Relaxed structures from a DFT study of the Rh vacancy on Rh/Si-terminated MnP-type RhSi(101)

They can include metastable forms and reference structures, such as a clean host or a free molecule. Learned potentials proposed many of the starting structures, and made any amorphous part.

A slab (39 Rh and 40 Si atoms), relaxed in r2SCAN with the first 32 atoms held:
79
Lattice="6.1796 -8.4515 0 6.1796 8.4515 0 0 0 24" pbc="T T F"
Rh 5.407 -4.42 6.5
Rh 8.497 -4.42 6.5
Rh 0.772 -0.209 6.517
Rh 3.862 -0.209 6.517
Rh 6.952 -0.209 6.517
Rh 10.042 -0.209 6.517
Rh 5.407 4.032 6.5
Rh 8.497 4.032 6.5
Si 5.407 -6.827 6.746
Si 2.317 1.625 6.746
Si 5.407 1.625 6.746
Si 8.497 1.625 6.746
Si 2.317 -2.053 7.222
Si 5.407 -2.053 7.222
Si 8.497 -2.053 7.222
Si 5.407 6.398 7.222
Si 3.862 -3.938 8.284
Si 6.952 -3.938 8.284
Si 3.862 4.514 8.284
Si 6.952 4.514 8.284
Si 0.772 0.836 8.761
Si 3.862 0.836 8.761
Si 6.952 0.836 8.761
Si 10.042 0.836 8.761
Rh 5.407 -5.782 8.989
Rh 3.862 -1.571 9.007
Rh 6.952 -1.571 9.007
Rh 10.042 -1.571 9.007
Rh 2.317 2.67 8.989
Rh 5.407 2.67 8.989
Rh 8.497 2.67 8.989
Rh 6.952 6.88 9.007
Rh 6.956 -3.861 10.701
Rh 3.858 -3.85 10.681
Rh 2.318 0.398 10.7
Rh 5.42 0.391 10.676
Rh 8.496 0.365 10.715
Rh 11.575 0.391 10.676
Rh 3.857 4.591 10.701
Rh 6.957 4.602 10.681
Si 2.318 -2.008 10.92
Si 5.417 -2.026 10.919
Si 5.397 6.425 10.919
Si 8.496 -2.027 10.963
Si 5.398 -5.71 11.374
Si 5.416 2.743 11.374
Si 8.498 2.738 11.391
Si 2.317 2.763 11.418
Si 0.759 0.873 12.474
Si 3.877 0.874 12.474
Si 6.958 0.865 12.498
Si 10.036 0.863 12.497
Si 3.846 -2.851 12.917
Si 6.97 5.602 12.916
Si 6.949 -2.858 12.989
Si 10.043 -2.855 12.989
Rh 3.877 -5.223 13.142
Rh 5.377 -0.991 13.127
Rh 11.62 -0.991 13.127
Rh 6.938 3.229 13.142
Rh 6.908 -5.214 13.209
Rh 2.321 -0.965 13.185
Rh 3.906 3.238 13.209
Rh 8.492 -1.091 13.295
Si 2.318 2.36 14.728
Rh 5.359 -3.306 14.757
Rh 0.635 0.853 14.837
Rh 4.001 0.853 14.837
Rh 6.955 0.926 14.833
Rh 10.039 0.925 14.832
Rh 5.456 5.147 14.756
Rh 8.497 5.154 14.771
Si 8.497 2.722 15.009
Si 5.354 -5.702 15.066
Si 6.793 -1.42 15.147
Si 10.197 -1.421 15.143
Si 5.461 2.751 15.065
Si 3.888 -1.488 15.178
Si 6.927 6.964 15.178

A slab (39 Rh and 40 Si atoms), relaxed in r2SCAN with the first 32 atoms held:
79
Lattice="6.1796 -8.4515 0 6.1796 8.4515 0 0 0 24" pbc="T T F"
Rh 5.407 -4.42 6.5
Rh 8.497 -4.42 6.5
Rh 0.772 -0.209 6.517
Rh 3.862 -0.209 6.517
Rh 6.952 -0.209 6.517
Rh 10.042 -0.209 6.517
Rh 5.407 4.032 6.5
Rh 8.497 4.032 6.5
Si 5.407 -6.827 6.746
Si 2.317 1.625 6.746
Si 5.407 1.625 6.746
Si 8.497 1.625 6.746
Si 2.317 -2.053 7.222
Si 5.407 -2.053 7.222
Si 8.497 -2.053 7.222
Si 5.407 6.398 7.222
Si 3.862 -3.938 8.284
Si 6.952 -3.938 8.284
Si 3.862 4.514 8.284
Si 6.952 4.514 8.284
Si 0.772 0.836 8.761
Si 3.862 0.836 8.761
Si 6.952 0.836 8.761
Si 10.042 0.836 8.761
Rh 5.407 -5.782 8.989
Rh 3.862 -1.571 9.007
Rh 6.952 -1.571 9.007
Rh 10.042 -1.571 9.007
Rh 2.317 2.67 8.989
Rh 5.407 2.67 8.989
Rh 8.497 2.67 8.989
Rh 6.952 6.88 9.007
Rh 6.952 -3.881 10.702
Rh 3.845 -3.841 10.689
Rh 2.299 0.39 10.702
Rh 5.402 0.382 10.685
Rh 8.502 0.382 10.685
Rh 11.606 0.39 10.702
Rh 3.879 4.611 10.689
Rh 6.952 4.6 10.687
Si 2.309 -2.007 10.93
Si 5.409 -2.028 10.924
Si 8.495 -2.028 10.924
Si 5.415 6.444 10.93
Si 5.417 -5.703 11.398
Si 2.308 2.749 11.398
Si 5.417 2.729 11.373
Si 8.487 2.729 11.373
Si 3.853 0.861 12.488
Si 6.952 0.858 12.493
Si 10.051 0.86 12.488
Si 0.773 0.88 12.568
Si 6.952 -2.875 12.945
Si 3.862 -2.846 12.935
Si 10.042 -2.844 12.935
Si 6.952 5.591 12.917
Rh 3.837 -5.231 13.126
Rh 3.887 3.221 13.126
Rh 6.952 3.22 13.147
Rh 2.272 -0.959 13.227
Rh 5.408 -1.005 13.157
Rh 8.494 -1.005 13.157
Rh 11.634 -0.959 13.228
Rh 6.953 -5.28 13.271
Rh 5.39 -3.322 14.771
Rh 8.514 -3.322 14.771
Rh 3.954 0.908 14.817
Rh 6.952 0.9 14.836
Rh 9.95 0.908 14.817
Rh 5.385 5.112 14.759
Rh 8.518 5.112 14.758
Si 5.327 -5.808 14.942
Si 2.398 2.644 14.944
Si 5.431 2.706 15.027
Si 8.472 2.706 15.027
Si 6.952 6.873 15.133
Si 3.89 -1.453 15.162
Si 6.952 -1.466 15.157
Si 10.014 -1.452 15.161

A slab (39 Rh and 40 Si atoms), relaxed in r2SCAN with the first 32 atoms held:
79
Lattice="6.1796 -8.4515 0 6.1796 8.4515 0 0 0 24" pbc="T T F"
Rh 5.407 -4.42 6.5
Rh 8.497 -4.42 6.5
Rh 0.772 -0.209 6.517
Rh 3.862 -0.209 6.517
Rh 6.952 -0.209 6.517
Rh 10.042 -0.209 6.517
Rh 5.407 4.032 6.5
Rh 8.497 4.032 6.5
Si 5.407 -6.827 6.746
Si 2.317 1.625 6.746
Si 5.407 1.625 6.746
Si 8.497 1.625 6.746
Si 2.317 -2.053 7.222
Si 5.407 -2.053 7.222
Si 8.497 -2.053 7.222
Si 5.407 6.398 7.222
Si 3.862 -3.938 8.284
Si 6.952 -3.938 8.284
Si 3.862 4.514 8.284
Si 6.952 4.514 8.284
Si 0.772 0.836 8.761
Si 3.862 0.836 8.761
Si 6.952 0.836 8.761
Si 10.042 0.836 8.761
Rh 5.407 -5.782 8.989
Rh 3.862 -1.571 9.007
Rh 6.952 -1.571 9.007
Rh 10.042 -1.571 9.007
Rh 2.317 2.67 8.989
Rh 5.407 2.67 8.989
Rh 8.497 2.67 8.989
Rh 6.952 6.88 9.007
Rh 3.863 -3.858 10.676
Rh 6.951 -3.858 10.698
Rh 2.301 0.388 10.67
Rh 5.423 0.388 10.67
Rh 8.499 0.378 10.714
Rh 11.584 0.378 10.714
Rh 3.861 4.635 10.686
Rh 6.953 4.593 10.698
Si 2.313 -2.02 10.909
Si 5.412 -2.02 10.909
Si 8.507 -2.022 10.983
Si 5.397 6.429 10.982
Si 5.404 -5.713 11.388
Si 8.5 2.739 11.388
Si 2.301 2.751 11.375
Si 5.423 2.752 11.376
Si 3.862 0.884 12.432
Si 10.042 0.839 12.509
Si 0.784 0.876 12.5
Si 6.941 0.876 12.5
Si 3.862 -2.864 12.899
Si 6.914 -2.846 12.962
Si 6.99 5.605 12.961
Rh 3.862 -5.229 13.137
Si 10.041 -2.851 13.105
Rh 2.374 -0.966 13.131
Rh 5.351 -0.966 13.131
Rh 3.861 3.224 13.101
Rh 6.956 -5.196 13.198
Rh 6.947 3.256 13.199
Rh 8.412 -1.055 13.275
Rh 5.491 7.395 13.273
Rh 5.362 -3.302 14.743
Rh 8.542 5.15 14.743
Rh 3.863 0.88 14.798
Rh 10.042 0.913 14.826
Rh 0.807 0.957 14.852
Rh 6.915 0.959 14.854
Si 5.391 -5.721 15.027
Si 2.38 2.7 14.974
Si 5.341 2.705 14.974
Si 8.512 2.731 15.027
Si 6.79 -1.406 15.133
Si 7.113 7.044 15.132
Si 3.863 -1.459 15.191
Si 10.045 -1.475 15.171
Rh 3.858 4.471 15.434

A slab (39 Rh and 40 Si atoms), relaxed in r2SCAN with the first 32 atoms held:
79
Lattice="6.1796 -8.4515 0 6.1796 8.4515 0 0 0 24" pbc="T T F"
Rh 5.407 -4.42 6.5
Rh 8.497 -4.42 6.5
Rh 0.772 -0.209 6.517
Rh 3.862 -0.209 6.517
Rh 6.952 -0.209 6.517
Rh 10.042 -0.209 6.517
Rh 5.407 4.032 6.5
Rh 8.497 4.032 6.5
Si 5.407 -6.827 6.746
Si 2.317 1.625 6.746
Si 5.407 1.625 6.746
Si 8.497 1.625 6.746
Si 2.317 -2.053 7.222
Si 5.407 -2.053 7.222
Si 8.497 -2.053 7.222
Si 5.407 6.398 7.222
Si 3.862 -3.938 8.284
Si 6.952 -3.938 8.284
Si 3.862 4.514 8.284
Si 6.952 4.514 8.284
Si 0.772 0.836 8.761
Si 3.862 0.836 8.761
Si 6.952 0.836 8.761
Si 10.042 0.836 8.761
Rh 5.407 -5.782 8.989
Rh 3.862 -1.571 9.007
Rh 6.952 -1.571 9.007
Rh 10.042 -1.571 9.007
Rh 2.317 2.67 8.989
Rh 5.407 2.67 8.989
Rh 8.497 2.67 8.989
Rh 6.952 6.88 9.007
Rh 3.852 -3.841 10.689
Rh 6.936 -3.839 10.694
Rh 2.267 0.38 10.679
Rh 5.402 0.373 10.691
Rh 8.537 0.388 10.675
Rh 11.593 0.374 10.706
Rh 3.88 4.59 10.685
Rh 6.957 4.59 10.709
Si 2.304 -2.015 10.94
Si 5.392 -2.007 10.936
Si 8.516 -2.031 10.915
Si 5.419 6.427 10.943
Si 5.406 -5.708 11.385
Si 5.417 2.736 11.391
Si 8.492 2.74 11.399
Si 2.306 2.761 11.384
Si 3.819 0.85 12.446
Si 6.976 0.811 12.447
Si 0.768 0.882 12.505
Si 10.068 0.869 12.501
Si 3.85 -2.84 12.924
Si 6.93 -2.81 12.927
Si 10.086 -2.886 12.957
Si 6.931 5.537 13.008
Rh 3.867 -5.217 13.142
Rh 8.561 -1.016 13.11
Rh 6.951 -5.215 13.16
Rh 2.327 -0.945 13.208
Rh 3.866 3.179 13.151
Rh 6.96 3.161 13.191
Rh 5.296 -0.9 13.26
Rh 5.445 7.349 13.252
Si 5.131 1.766 14.569
Rh 8.523 -3.286 14.73
Rh 8.488 5.109 14.748
Rh 6.84 -7.519 14.826
Rh 5.409 -3.29 14.765
Rh 7.147 0.8 14.789
Rh 10.059 0.921 14.834
Si 8.535 2.711 15.02
Si 5.372 -5.694 15.062
Si 9.972 -1.425 15.141
Si 2.18 2.647 15.081
Si 3.807 -1.538 15.171
Si 7.032 -1.511 15.165
Si 7.056 7.03 15.175
Rh 4.146 3.305 15.841

A slab (39 Rh and 40 Si atoms), relaxed in r2SCAN with the first 32 atoms held:
79
Lattice="6.1796 -8.4515 0 6.1796 8.4515 0 0 0 24" pbc="T T F"
Rh 5.407 -4.42 6.5
Rh 8.497 -4.42 6.5
Rh 0.772 -0.209 6.517
Rh 3.862 -0.209 6.517
Rh 6.952 -0.209 6.517
Rh 10.042 -0.209 6.517
Rh 5.407 4.032 6.5
Rh 8.497 4.032 6.5
Si 5.407 -6.827 6.746
Si 2.317 1.625 6.746
Si 5.407 1.625 6.746
Si 8.497 1.625 6.746
Si 2.317 -2.053 7.222
Si 5.407 -2.053 7.222
Si 8.497 -2.053 7.222
Si 5.407 6.398 7.222
Si 3.862 -3.938 8.284
Si 6.952 -3.938 8.284
Si 3.862 4.514 8.284
Si 6.952 4.514 8.284
Si 0.772 0.836 8.761
Si 3.862 0.836 8.761
Si 6.952 0.836 8.761
Si 10.042 0.836 8.761
Rh 5.407 -5.782 8.989
Rh 3.862 -1.571 9.007
Rh 6.952 -1.571 9.007
Rh 10.042 -1.571 9.007
Rh 2.317 2.67 8.989
Rh 5.407 2.67 8.989
Rh 8.497 2.67 8.989
Rh 6.952 6.88 9.007
Rh 6.962 -3.866 10.695
Rh 3.859 -3.839 10.673
Rh 2.307 0.392 10.687
Rh 5.392 0.392 10.696
Rh 8.498 0.382 10.676
Rh 11.617 0.383 10.714
Rh 3.875 4.602 10.696
Rh 6.936 4.588 10.689
Si 2.304 -2.022 10.913
Si 5.412 -2.019 10.918
Si 8.513 -2.028 10.937
Si 5.409 6.442 10.958
Si 5.425 -5.698 11.411
Si 2.315 2.75 11.388
Si 5.396 2.744 11.399
Si 8.472 2.73 11.365
Si 3.838 0.876 12.493
Si 6.949 0.85 12.479
Si 10.054 0.868 12.469
Si 0.79 0.88 12.567
Si 3.885 -2.853 12.9
Si 6.944 -2.843 12.925
Si 6.971 5.586 12.924
Si 10.074 -2.834 12.996
Rh 8.498 -0.988 13.144
Rh 9.983 3.23 13.091
Rh 7.001 -5.26 13.236
Rh 2.319 -0.966 13.176
Rh 5.364 -0.982 13.173
Rh 6.939 3.246 13.192
Rh 3.86 3.258 13.199
Rh 5.488 7.42 13.266
Rh 8.562 5.121 14.733
Rh 5.393 -3.32 14.752
Rh 8.479 -3.286 14.766
Rh 3.81 0.866 14.846
Rh 7.024 0.854 14.826
Rh 9.955 0.989 14.801
Si 5.408 2.453 14.822
Si 5.366 -5.771 14.889
Si 2.358 2.714 15.037
Si 8.479 2.752 15.047
Si 7.084 6.861 15.116
Si 3.861 -1.48 15.189
Si 6.95 -1.486 15.174
Si 9.884 -1.423 15.202
Rh 11.698 -0.491 16.149

A slab (39 Rh and 40 Si atoms), relaxed in r2SCAN with the first 32 atoms held:
79
Lattice="6.1796 -8.4515 0 6.1796 8.4515 0 0 0 24" pbc="T T F"
Rh 5.407 -4.42 6.5
Rh 8.497 -4.42 6.5
Rh 0.772 -0.209 6.517
Rh 3.862 -0.209 6.517
Rh 6.952 -0.209 6.517
Rh 10.042 -0.209 6.517
Rh 5.407 4.032 6.5
Rh 8.497 4.032 6.5
Si 5.407 -6.827 6.746
Si 2.317 1.625 6.746
Si 5.407 1.625 6.746
Si 8.497 1.625 6.746
Si 2.317 -2.053 7.222
Si 5.407 -2.053 7.222
Si 8.497 -2.053 7.222
Si 5.407 6.398 7.222
Si 3.862 -3.938 8.284
Si 6.952 -3.938 8.284
Si 3.862 4.514 8.284
Si 6.952 4.514 8.284
Si 0.772 0.836 8.761
Si 3.862 0.836 8.761
Si 6.952 0.836 8.761
Si 10.042 0.836 8.761
Rh 5.407 -5.782 8.989
Rh 3.862 -1.571 9.007
Rh 6.952 -1.571 9.007
Rh 10.042 -1.571 9.007
Rh 2.317 2.67 8.989
Rh 5.407 2.67 8.989
Rh 8.497 2.67 8.989
Rh 6.952 6.88 9.007
Rh 3.877 -3.867 10.682
Rh 6.955 -3.882 10.705
Rh 2.39 0.37 10.661
Rh 5.437 0.393 10.679
Rh 8.47 0.365 10.712
Rh 11.517 0.375 10.682
Rh 3.838 4.634 10.708
Rh 6.943 4.61 10.684
Si 2.328 -2.033 10.903
Si 5.422 -2.031 10.912
Si 8.469 -2.019 10.982
Si 5.392 6.441 10.958
Si 5.408 -5.717 11.399
Si 8.493 2.736 11.396
Si 2.332 2.757 11.406
Si 5.388 2.774 11.389
Si 0.799 0.827 12.335
Si 10.001 0.822 12.506
Si 3.89 0.891 12.464
Si 6.938 0.872 12.506
Si 3.869 -2.899 12.918
Si 6.988 5.611 12.918
Si 6.93 -2.957 13.004
Si 10.026 -2.82 13.019
Rh 3.874 -5.264 13.149
Rh 5.362 -1.019 13.124
Rh 6.927 3.239 13.144
Rh 6.938 -5.359 13.222
Rh 2.365 -0.957 13.163
Rh 3.889 3.228 13.162
Rh 5.56 7.522 13.213
Rh 8.356 -1.12 13.293
Si 1.611 1.267 14.677
Rh 5.446 5.16 14.744
Rh 5.374 -3.38 14.752
Rh 3.906 0.851 14.79
Rh 6.875 0.929 14.835
Rh 9.84 0.922 14.81
Rh 8.518 5.132 14.763
Si 5.381 -5.874 15.045
Si 5.348 2.738 15.008
Si 8.396 2.742 15.037
Si 10.205 -1.366 15.129
Si 3.921 -1.498 15.186
Si 6.747 -1.435 15.156
Si 7.052 6.897 15.23
Rh 6.088 -8.076 15.899

A slab (39 Rh and 40 Si atoms), relaxed in r2SCAN with the first 32 atoms held:
79
Lattice="6.1796 -8.4515 0 6.1796 8.4515 0 0 0 24" pbc="T T F"
Rh 5.407 -4.42 6.5
Rh 8.497 -4.42 6.5
Rh 0.772 -0.209 6.517
Rh 3.862 -0.209 6.517
Rh 6.952 -0.209 6.517
Rh 10.042 -0.209 6.517
Rh 5.407 4.032 6.5
Rh 8.497 4.032 6.5
Si 5.407 -6.827 6.746
Si 2.317 1.625 6.746
Si 5.407 1.625 6.746
Si 8.497 1.625 6.746
Si 2.317 -2.053 7.222
Si 5.407 -2.053 7.222
Si 8.497 -2.053 7.222
Si 5.407 6.398 7.222
Si 3.862 -3.938 8.284
Si 6.952 -3.938 8.284
Si 3.862 4.514 8.284
Si 6.952 4.514 8.284
Si 0.772 0.836 8.761
Si 3.862 0.836 8.761
Si 6.952 0.836 8.761
Si 10.042 0.836 8.761
Rh 5.407 -5.782 8.989
Rh 3.862 -1.571 9.007
Rh 6.952 -1.571 9.007
Rh 10.042 -1.571 9.007
Rh 2.317 2.67 8.989
Rh 5.407 2.67 8.989
Rh 8.497 2.67 8.989
Rh 6.952 6.88 9.007
Rh 3.857 -3.855 10.685
Rh 6.956 -3.861 10.687
Rh 2.302 0.376 10.678
Rh 5.43 0.371 10.669
Rh 8.497 0.4 10.694
Rh 11.574 0.378 10.71
Rh 3.866 4.603 10.677
Rh 6.943 4.609 10.698
Si 2.319 -2.019 10.941
Si 5.407 -2.028 10.918
Si 8.506 -2.02 10.923
Si 5.406 6.436 10.95
Si 5.406 -5.713 11.404
Si 5.421 2.736 11.396
Si 2.32 2.752 11.387
Si 8.475 2.761 11.408
Si 0.782 0.861 12.489
Si 3.876 0.871 12.452
Si 6.932 0.867 12.496
Si 10.038 0.87 12.51
Si 3.874 -2.853 12.929
Si 6.938 -2.863 12.928
Si 10.06 -2.885 12.946
Si 6.945 5.585 12.983
Rh 8.474 -1.008 13.137
Rh 3.883 3.186 13.106
Rh 3.848 -5.222 13.155
Rh 6.969 -5.241 13.168
Rh 5.359 -0.955 13.179
Rh 2.401 -0.945 13.19
Rh 6.956 3.21 13.182
Rh 5.392 7.358 13.257
Rh 8.551 -3.339 14.724
Rh 6.855 -7.519 14.815
Rh 5.428 -3.321 14.762
Rh 7.021 0.811 14.836
Rh 10.007 0.936 14.847
Rh 8.49 5.146 14.762
Si 5.372 -5.717 15.04
Si 2.313 2.581 15.025
Si 8.435 2.716 15.016
Si 9.934 -1.423 15.109
Si 7.057 7.041 15.103
Si 7.021 -1.526 15.203
Si 4.745 0.558 15.22
Si 3.861 -1.592 15.27
Rh 4.487 2.72 15.546

A slab (60 Rh and 60 Si atoms), relaxed in r2SCAN with the first 48 atoms held:
120
Lattice="9.2694 -8.4515 0 9.2694 8.4515 0 0 0 24" pbc="T T F"
Rh 5.407 -4.42 6.5
Rh 8.497 -4.42 6.5
Rh 11.587 -4.42 6.5
Rh 0.772 -0.209 6.517
Rh 3.862 -0.209 6.517
Rh 6.952 -0.209 6.517
Rh 10.042 -0.209 6.517
Rh 13.132 -0.209 6.517
Rh 16.221 -0.209 6.517
Rh 5.407 4.032 6.5
Rh 8.497 4.032 6.5
Rh 11.587 4.032 6.5
Si 8.497 -6.826 6.746
Si 2.317 1.625 6.746
Si 5.407 1.625 6.746
Si 8.497 1.625 6.746
Si 11.587 1.625 6.746
Si 14.677 1.625 6.746
Si 2.317 -2.053 7.222
Si 5.407 -2.053 7.222
Si 8.497 -2.053 7.222
Si 11.587 -2.053 7.222
Si 14.677 -2.053 7.222
Si 8.497 6.398 7.222
Si 6.952 -3.938 8.284
Si 10.042 -3.938 8.284
Si 13.132 -3.938 8.284
Si 6.952 4.514 8.284
Si 10.042 4.514 8.284
Si 13.132 4.514 8.284
Si 10.042 -7.616 8.761
Si 3.862 0.836 8.761
Si 6.952 0.836 8.761
Si 10.042 0.836 8.761
Si 13.132 0.836 8.761
Si 16.221 0.836 8.761
Rh 8.497 -5.782 8.989
Rh 11.587 -5.782 8.989
Rh 3.862 -1.571 9.007
Rh 6.952 -1.571 9.007
Rh 10.042 -1.571 9.007
Rh 13.132 -1.571 9.007
Rh 16.221 -1.571 9.007
Rh 5.407 2.67 8.989
Rh 8.497 2.67 8.989
Rh 11.587 2.67 8.989
Rh 14.677 2.67 8.989
Rh 10.042 6.88 9.007
Rh 6.952 -3.855 10.692
Rh 10.042 -3.855 10.692
Rh 13.132 -3.855 10.692
Rh 2.317 0.389 10.695
Rh 5.407 0.389 10.695
Rh 8.497 0.389 10.695
Rh 11.587 0.389 10.695
Rh 14.677 0.389 10.695
Rh 17.766 0.39 10.695
Rh 6.952 4.597 10.692
Rh 10.042 4.597 10.692
Rh 13.132 4.597 10.692
Si 2.317 -2.021 10.922
Si 5.407 -2.021 10.922
Si 8.497 -2.021 10.922
Si 11.587 -2.021 10.922
Si 14.677 -2.021 10.922
Si 8.497 6.43 10.922
Si 8.497 -5.707 11.388
Si 11.587 -5.707 11.388
Si 5.407 2.744 11.388
Si 8.497 2.744 11.388
Si 11.587 2.744 11.388
Si 14.677 2.744 11.388
Si 10.042 -7.584 12.499
Si 3.862 0.867 12.499
Si 6.952 0.867 12.499
Si 10.042 0.867 12.499
Si 13.132 0.867 12.499
Si 16.221 0.867 12.499
Si 3.862 -2.857 12.937
Si 6.952 -2.857 12.937
Si 10.042 -2.857 12.937
Si 13.132 -2.857 12.937
Si 6.952 5.594 12.937
Si 10.042 5.594 12.937
Rh 6.952 -5.233 13.164
Rh 10.042 -5.233 13.164
Rh 2.317 -0.998 13.17
Rh 5.407 -0.998 13.17
Rh 8.497 -0.998 13.17
Rh 11.587 -0.998 13.17
Rh 14.677 -0.998 13.17
Rh 3.862 3.219 13.164
Rh 6.952 3.219 13.164
Rh 10.042 3.219 13.164
Rh 13.132 3.219 13.164
Rh 8.497 7.453 13.17
Rh 10.042 -7.551 14.849
Rh 5.407 -3.317 14.782
Rh 8.497 -3.317 14.782
Rh 11.587 -3.317 14.782
Rh 14.677 -3.317 14.782
Rh 3.862 0.9 14.849
Rh 6.952 0.9 14.849
Rh 10.042 0.9 14.849
Rh 13.132 0.9 14.849
Rh 16.221 0.9 14.849
Rh 8.497 5.134 14.782
Rh 11.587 5.135 14.782
Si 8.497 -5.76 15.014
Si 11.587 -5.76 15.014
Si 5.407 2.691 15.014
Si 8.497 2.691 15.014
Si 11.587 2.691 15.014
Si 14.677 2.691 15.014
Si 3.862 -1.472 15.16
Si 6.952 -1.472 15.16
Si 10.042 -1.472 15.16
Si 13.132 -1.472 15.16
Si 16.221 -1.472 15.16
Si 10.042 6.98 15.16

A slab (59 Rh and 60 Si atoms), relaxed in r2SCAN with the first 48 atoms held:
119
Lattice="9.2694 -8.4515 0 9.2694 8.4515 0 0 0 24" pbc="T T F"
Rh 5.407 -4.42 6.5
Rh 8.497 -4.42 6.5
Rh 11.587 -4.42 6.5
Rh 0.772 -0.209 6.517
Rh 3.862 -0.209 6.517
Rh 6.952 -0.209 6.517
Rh 10.042 -0.209 6.517
Rh 13.132 -0.209 6.517
Rh 16.221 -0.209 6.517
Rh 5.407 4.032 6.5
Rh 8.497 4.032 6.5
Rh 11.587 4.032 6.5
Si 8.497 -6.826 6.746
Si 2.317 1.625 6.746
Si 5.407 1.625 6.746
Si 8.497 1.625 6.746
Si 11.587 1.625 6.746
Si 14.677 1.625 6.746
Si 2.317 -2.053 7.222
Si 5.407 -2.053 7.222
Si 8.497 -2.053 7.222
Si 11.587 -2.053 7.222
Si 14.677 -2.053 7.222
Si 8.497 6.398 7.222
Si 6.952 -3.938 8.284
Si 10.042 -3.938 8.284
Si 13.132 -3.938 8.284
Si 6.952 4.514 8.284
Si 10.042 4.514 8.284
Si 13.132 4.514 8.284
Si 10.042 -7.616 8.761
Si 3.862 0.836 8.761
Si 6.952 0.836 8.761
Si 10.042 0.836 8.761
Si 13.132 0.836 8.761
Si 16.221 0.836 8.761
Rh 8.497 -5.782 8.989
Rh 11.587 -5.782 8.989
Rh 3.862 -1.571 9.007
Rh 6.952 -1.571 9.007
Rh 10.042 -1.571 9.007
Rh 13.132 -1.571 9.007
Rh 16.221 -1.571 9.007
Rh 5.407 2.67 8.989
Rh 8.497 2.67 8.989
Rh 11.587 2.67 8.989
Rh 14.677 2.67 8.989
Rh 10.042 6.88 9.007
Rh 6.943 -3.858 10.678
Rh 10.048 -3.858 10.71
Rh 13.126 -3.858 10.71
Rh 2.317 0.405 10.715
Rh 5.412 0.392 10.685
Rh 8.501 0.387 10.675
Rh 11.587 0.365 10.73
Rh 14.673 0.387 10.675
Rh 17.762 0.392 10.685
Rh 6.962 4.593 10.678
Rh 10.058 4.6 10.691
Rh 13.115 4.6 10.691
Si 2.317 -2.002 10.93
Si 5.402 -2.025 10.902
Si 8.501 -2.026 10.921
Si 14.673 -2.026 10.921
Si 8.502 6.427 10.902
Si 11.587 -2.028 10.975
Si 8.488 -5.7 11.372
Si 11.587 -5.677 11.443
Si 8.511 2.737 11.376
Si 11.587 2.733 11.399
Si 14.663 2.737 11.376
Si 5.416 2.751 11.372
Si 10.021 -7.586 12.482
Si 10.035 0.847 12.5
Si 13.139 0.848 12.5
Si 3.883 0.865 12.482
Si 6.951 0.885 12.485
Si 16.223 0.885 12.485
Si 6.925 -2.871 12.904
Si 3.858 -2.848 12.929
Si 6.979 5.58 12.904
Si 10.046 5.604 12.929
Si 10.011 -2.845 12.992
Si 13.163 -2.846 12.992
Rh 6.942 -5.235 13.139
Rh 5.431 -1.012 13.142
Rh 8.402 -0.975 13.139
Rh 14.772 -0.975 13.139
Rh 6.962 3.216 13.139
Rh 8.473 7.44 13.142
Rh 9.96 -5.212 13.226
Rh 2.317 -0.969 13.204
Rh 3.945 3.239 13.226
Rh 10.032 3.224 13.16
Rh 13.141 3.224 13.16
Rh 11.588 -1.106 13.317
Si 11.587 -6.14 14.659
Rh 9.876 -7.607 14.838
Rh 5.399 -3.324 14.775
Rh 8.403 -3.295 14.758
Rh 14.771 -3.295 14.758
Rh 4.029 0.844 14.838
Rh 6.973 0.907 14.849
Rh 10.009 0.919 14.832
Rh 13.165 0.919 14.832
Rh 16.201 0.907 14.849
Rh 8.505 5.128 14.775
Rh 11.587 5.139 14.779
Si 8.474 2.713 15.035
Si 11.587 2.684 14.98
Si 14.7 2.713 15.035
Si 8.403 -5.701 15.082
Si 9.855 -1.429 15.118
Si 13.319 -1.429 15.119
Si 5.501 2.751 15.082
Si 3.896 -1.504 15.159
Si 6.914 -1.446 15.187
Si 16.259 -1.445 15.188
Si 10.009 6.947 15.159
